Relaxed structures: P312 SrGeTeO6(11-20) on P42/mnm TiO2(101)

1 cell of SrGeTeO6(11-20) on 2 of TiO2(101), with [0001] along [10-1]; the film is strained by +4.5% and +1.1% in the plane and −2.3% along its normal. The learned potential PET-MAD placed the film on the substrate, for up to three pairs of terminations. DFT then relaxed up to 6 Å on each side of the interface, with the rest of the substrate held and the rest of the film rigid, and the same atoms of each slab alone.

The strained slab of P312 SrGeTeO6(11-20) alone (8 Ge, 48 O, 8 Sr and 8 Te atoms), relaxed in r2SCAN+rVV10:
72
Lattice="0 5.4581 0 -9.175 0 0 0 0 33.6" pbc="T T F"
O -4.01 5.349 7.05
O -7.835 5.36 7.141
O -1.349 4.802 8.004
Sr -6.122 3.948 8.063
Ge -9.021 0.521 8.171
Te -2.814 0.568 8.227
O -1.283 1.784 8.272
O -3.998 1.962 8.953
O -7.787 2.06 8.968
O -8.701 5.335 9.855
O -3.188 5.256 9.901
O -5.911 0.034 10.01
Sr -1.296 3.668 10.464
Te -7.416 1.136 10.595
Ge -4.428 1.101 10.61
O -5.88 2.263 11.065
O -8.757 2.201 11.524
O -3.074 2.179 11.461
O -7.589 0.147 12.231
O -4.236 0.13 12.203
O -1.298 0.04 12.526
Ge -9.004 1.156 13.081
Te -2.831 1.157 13.084
Sr -5.894 3.888 13.071
O -1.324 2.217 13.672
O -4.189 2.231 14.021
O -7.712 2.266 14.013
O -8.746 0.099 14.625
O -3.072 0.082 14.654
O -5.885 0.04 15.001
Sr -1.306 3.888 15.546
Te -7.418 1.157 15.559
Ge -4.416 1.156 15.556
O -5.912 2.217 16.146
O -8.777 2.231 16.496
O -3.124 2.266 16.487
O -7.659 0.082 17.129
O -4.159 0.099 17.1
O -1.298 0.04 17.476
Ge -9.004 1.156 18.031
Te -2.831 1.157 18.034
Sr -5.894 3.888 18.02
O -1.324 2.217 18.621
O -4.189 2.231 18.971
O -7.712 2.266 18.962
O -8.746 0.099 19.575
O -3.072 0.082 19.604
O -5.885 0.04 19.95
Te -7.418 1.157 20.508
Ge -4.416 1.156 20.505
Sr -1.306 3.888 20.495
O -5.912 2.217 21.096
O -8.84 2.176 21.391
O -3.016 2.184 21.355
O -7.674 0.124 22.134
O -4.168 0.113 22.066
O -1.3 0.044 22.529
Ge -9.019 1.209 22.984
Te -2.832 1.188 22.999
Sr -5.888 4.134 23.162
O -1.32 2.288 23.581
O -7.772 2.519 23.683
O -4.119 2.459 23.741
O -3.208 0.28 24.646
O -8.6 0.359 24.646
O -5.869 0.551 25.346
Te -7.407 1.766 25.375
Ge -4.428 1.811 25.427
Sr -1.524 3.83 25.512
O -5.929 2.994 25.606
O -3.24 2.442 26.456
O -8.604 2.449 26.559
